Relaxed crystal structures

K16PdTi15S40 (P1), relaxed in r2SCANh:
{"group": "P1", "cell": {"a": 10.04, "b": 16.478, "c": 11.566, "alpha": 89.2, "beta": 106, "gamma": 91.41}, "sites": [["Pd", "1a", 0.5143, 0.4336, 0.9184], ["K", "1a", 0.2359, 0.1224, 0.3163], ["K", "1a", 0.2209, 0.6244, 0.316], ["K", "1a", 0.7525, 0.3759, 0.6619], ["K", "1a", 0.769, 0.8758, 0.6889], ["K", "1a", 0.2946, 0.374, 0.192], ["K", "1a", 0.2712, 0.8684, 0.1851], ["K", "1a", 0.7392, 0.1221, 0.8041], ["K", "1a", 0.713, 0.6137, 0.8204], ["K", "1a", 0.6727, 0.2912, 0.2581], ["K", "1a", 0.6728, 0.7891, 0.2738], ["K", "1a", 0.3361, 0.213, 0.7244], ["K", "1a", 0.3218, 0.7165, 0.7302], ["K", "1a", 0.839, 0.033, 0.2347], ["K", "1a", 0.8382, 0.5342, 0.2382], ["K", "1a", 0.1538, 0.4643, 0.7632], ["K", "1a", 0.171, 0.9629, 0.7707], ["Ti", "1a", 0.1326, 0.1761, 0.9636], ["Ti", "1a", 0.1022, 0.6801, 0.9656], ["Ti", "1a", 0.931, 0.3103, 0.0403], ["Ti", "1a", 0.8839, 0.8144, 0.0367], ["Ti", "1a", 0.3796, 0.4401, 0.5317], ["Ti", "1a", 0.3868, 0.9329, 0.5363], ["Ti", "1a", 0.6164, 0.0653, 0.4625], ["Ti", "1a", 0.604, 0.5738, 0.4612], ["Ti", "1a", 0.5908, 0.9264, 0.936], ["Ti", "1a", 0.4258, 0.069, 0.0657], ["Ti", "1a", 0.399, 0.5748, 0.0682], ["Ti", "1a", 0.9164, 0.179, 0.5613], ["Ti", "1a", 0.907, 0.6794, 0.5683], ["Ti", "1a", 0.0916, 0.3227, 0.4351], ["Ti", "1a", 0.0848, 0.8222, 0.4363], ["S", "1a", 0.983, 0.3611, 0.2271], ["S", "1a", 0.9642, 0.8612, 0.2307], ["S", "1a", 0.0506, 0.1383, 0.7692], ["S", "1a", 0.0243, 0.6364, 0.7716], ["S", "1a", 0.5501, 0.1117, 0.2669], ["S", "1a", 0.5258, 0.6229, 0.2713], ["S", "1a", 0.4472, 0.3911, 0.718], ["S", "1a", 0.461, 0.8892, 0.7312], ["S", "1a", 0.9522, 0.1706, 0.0614], ["S", "1a", 0.9399, 0.6754, 0.0758], ["S", "1a", 0.0976, 0.3182, 0.9419], ["S", "1a", 0.0413, 0.8202, 0.9256], ["S", "1a", 0.5391, 0.4349, 0.4194], ["S", "1a", 0.5459, 0.9278, 0.424], ["S", "1a", 0.4575, 0.0723, 0.5727], ["S", "1a", 0.4428, 0.5776, 0.5715], ["S", "1a", 0.5395, 0.4603, 0.1183], ["S", "1a", 0.5341, 0.9387, 0.1147], ["S", "1a", 0.4821, 0.0577, 0.8865], ["S", "1a", 0.4322, 0.562, 0.8814], ["S", "1a", 0.9712, 0.1914, 0.3831], ["S", "1a", 0.967, 0.6926, 0.3897], ["S", "1a", 0.0293, 0.3076, 0.6134], ["S", "1a", 0.0272, 0.81, 0.6154], ["S", "1a", 0.2011, 0.0385, 0.047], ["S", "1a", 0.1766, 0.5403, 0.0517], ["S", "1a", 0.8156, 0.4246, 0.9328], ["S", "1a", 0.8126, 0.9589, 0.9595], ["S", "1a", 0.3096, 0.2918, 0.4562], ["S", "1a", 0.3056, 0.7909, 0.4599], ["S", "1a", 0.6945, 0.2098, 0.5339], ["S", "1a", 0.6879, 0.7127, 0.5464], ["S", "1a", 0.6866, 0.3239, 0.9454], ["S", "1a", 0.6504, 0.7843, 0.9653], ["S", "1a", 0.3683, 0.2093, 0.0263], ["S", "1a", 0.3326, 0.7164, 0.0287], ["S", "1a", 0.8466, 0.0357, 0.5412], ["S", "1a", 0.835, 0.5393, 0.5292], ["S", "1a", 0.1443, 0.4645, 0.4652], ["S", "1a", 0.1569, 0.965, 0.4682]]}
